Relaxed crystal structures

Ga2Sn2O7 (I4/m), relaxed in r2SCAN:
{"group": "I4/m", "cell": {"a": 18.476, "c": 3.148}, "sites": [["Ga", "8h", 0.2084, 0.3102, 0], ["Ga", "8h", 0.3804, 0.3355, 0], ["Sn", "8h", 0.2185, 0.035, 0], ["Sn", "8h", 0.1201, 0.5492, 0], ["O", "8h", 0.3092, 0.2639, 0], ["O", "8h", 0.2637, 0.1341, 0], ["O", "8h", 0.1116, 0.3466, 0], ["O", "8h", 0.0669, 0.1694, 0], ["O", "8h", 0.3465, 0.4306, 0], ["O", "8h", 0.2219, 0.5025, 0], ["O", "8h", 0.4075, 0.0176, 0]]}

Pt2Ga2O7 (C2/m), relaxed in r2SCAN:
{"group": "C2/m", "cell": {"a": 13.737, "b": 3.123, "c": 13, "beta": 111.37}, "sites": [["Ga", "4i", 0.6585, 0, 0.0134], ["Ga", "4i", 0.3535, 0, 0.2353], ["Pt", "4i", 0.9499, 0, 0.813], ["Pt", "4i", 0.7588, 0, 0.4012], ["O", "4i", 0.2601, 0, 0.0891], ["O", "4i", 0.0847, 0, 0.9364], ["O", "4i", 0.5041, 0, 0.7498], ["O", "4i", 0.6038, 0, 0.128], ["O", "4i", 0.8529, 0, 0.3119], ["O", "4i", 0.1952, 0, 0.3042], ["O", "4i", 0.3278, 0, 0.5024]]}

Pt2Ga2O7 (C2/m), relaxed in r2SCAN:
{"group": "C2/m", "cell": {"a": 11.89, "b": 3.093, "c": 15.935, "beta": 92.12}, "sites": [["Ga", "4i", 0.8151, 0, 0.9325], ["Ga", "4i", 0.447, 0, 0.1064], ["Pt", "4i", 0.2058, 0, 0.7496], ["Pt", "4i", 0.735, 0, 0.5834], ["O", "4i", 0.3406, 0, 0.0171], ["O", "4i", 0.2745, 0, 0.8655], ["O", "4i", 0.6104, 0, 0.7864], ["O", "4i", 0.0279, 0, 0.0972], ["O", "4i", 0.7957, 0, 0.7049], ["O", "4i", 0.1451, 0, 0.6288], ["O", "4i", 0.3244, 0, 0.5374]]}

Pd2Ga2O7 (C2/m), relaxed in r2SCAN:
{"group": "C2/m", "cell": {"a": 12.007, "b": 3.05, "c": 15.687, "beta": 92.13}, "sites": [["Ga", "4i", 0.8162, 0, 0.9317], ["Ga", "4i", 0.4459, 0, 0.1081], ["Pd", "4i", 0.2061, 0, 0.7475], ["Pd", "4i", 0.7352, 0, 0.5827], ["O", "4i", 0.34, 0, 0.0177], ["O", "4i", 0.2755, 0, 0.8632], ["O", "4i", 0.6097, 0, 0.7828], ["O", "4i", 0.0278, 0, 0.098], ["O", "4i", 0.7971, 0, 0.7041], ["O", "4i", 0.1443, 0, 0.6265], ["O", "4i", 0.3258, 0, 0.5382]]}

Pd2Al2O7 (C2/m), relaxed in r2SCAN:
{"group": "C2/m", "cell": {"a": 11.491, "b": 2.994, "c": 15.554, "beta": 92.09}, "sites": [["Al", "4i", 0.816, 0, 0.9342], ["Al", "4i", 0.4493, 0, 0.1049], ["Pd", "4i", 0.2064, 0, 0.7511], ["Pd", "4i", 0.7352, 0, 0.5839], ["O", "4i", 0.3401, 0, 0.0191], ["O", "4i", 0.2806, 0, 0.8674], ["O", "4i", 0.606, 0, 0.7899], ["O", "4i", 0.0267, 0, 0.0933], ["O", "4i", 0.8019, 0, 0.7059], ["O", "4i", 0.1395, 0, 0.6295], ["O", "4i", 0.3308, 0, 0.5375]]}

Ni2Al2O7 (C2/m), relaxed in r2SCAN:
{"group": "C2/m", "cell": {"a": 11.719, "b": 2.846, "c": 14.562, "beta": 91.84}, "sites": [["Al", "4i", 0.8184, 0, 0.9293], ["Al", "4i", 0.444, 0, 0.1121], ["Ni", "4i", 0.2089, 0, 0.7429], ["Ni", "4i", 0.7363, 0, 0.5809], ["O", "4i", 0.34, 0, 0.0192], ["O", "4i", 0.2788, 0, 0.8566], ["O", "4i", 0.6155, 0, 0.7771], ["O", "4i", 0.0266, 0, 0.1008], ["O", "4i", 0.7966, 0, 0.7], ["O", "4i", 0.1486, 0, 0.6233], ["O", "4i", 0.3241, 0, 0.5383]]}

Pd2Ga2O7 (C2/m), relaxed in r2SCAN:
{"group": "C2/m", "cell": {"a": 13.774, "b": 3.082, "c": 12.89, "beta": 111.7}, "sites": [["Ga", "4i", 0.6586, 0, 0.0146], ["Ga", "4i", 0.3548, 0, 0.2382], ["Pd", "4i", 0.951, 0, 0.8114], ["Pd", "4i", 0.7581, 0, 0.4026], ["O", "4i", 0.2599, 0, 0.0904], ["O", "4i", 0.0851, 0, 0.9347], ["O", "4i", 0.5029, 0, 0.7456], ["O", "4i", 0.6013, 0, 0.1277], ["O", "4i", 0.8542, 0, 0.3163], ["O", "4i", 0.1936, 0, 0.3051], ["O", "4i", 0.3296, 0, 0.5043]]}

Pd2Ga2O7 (P2/m), relaxed in r2SCAN:
{"group": "P2/m", "cell": {"a": 10.134, "b": 3.085, "c": 15.107, "beta": 92.42}, "sites": [["Pd", "1a", 0, 0, 0], ["Pd", "1g", 0.5, 0, 0.5], ["Pd", "2m", 0.4068, 0, 0.1318], ["Pd", "2n", 0.7036, 0.5, 0.067], ["Pd", "2n", 0.7946, 0.5, 0.4364], ["Ga", "2n", 0.1223, 0.5, 0.1956], ["Ga", "2m", 0.8255, 0, 0.2438], ["Ga", "2m", 0.0794, 0, 0.3704], ["Ga", "2n", 0.3765, 0.5, 0.3246], ["O", "2m", 0.0094, 0, 0.2397], ["O", "2m", 0.2363, 0, 0.1857], ["O", "2n", 0.0498, 0.5, 0.0779], ["O", "2n", 0.7536, 0.5, 0.1971], ["O", "2n", 0.4569, 0.5, 0.2127], ["O", "2m", 0.5807, 0, 0.0743], ["O", "2n", 0.3365, 0.5, 0.0614], ["O", "2m", 0.8298, 0, 0.0627], ["O", "2n", 0.1929, 0.5, 0.3273], ["O", "2n", 0.9673, 0.5, 0.3852], ["O", "2m", 0.1604, 0, 0.4857], ["O", "2m", 0.4521, 0, 0.37], ["O", "2m", 0.7479, 0, 0.3552], ["O", "2n", 0.6236, 0.5, 0.4979]]}
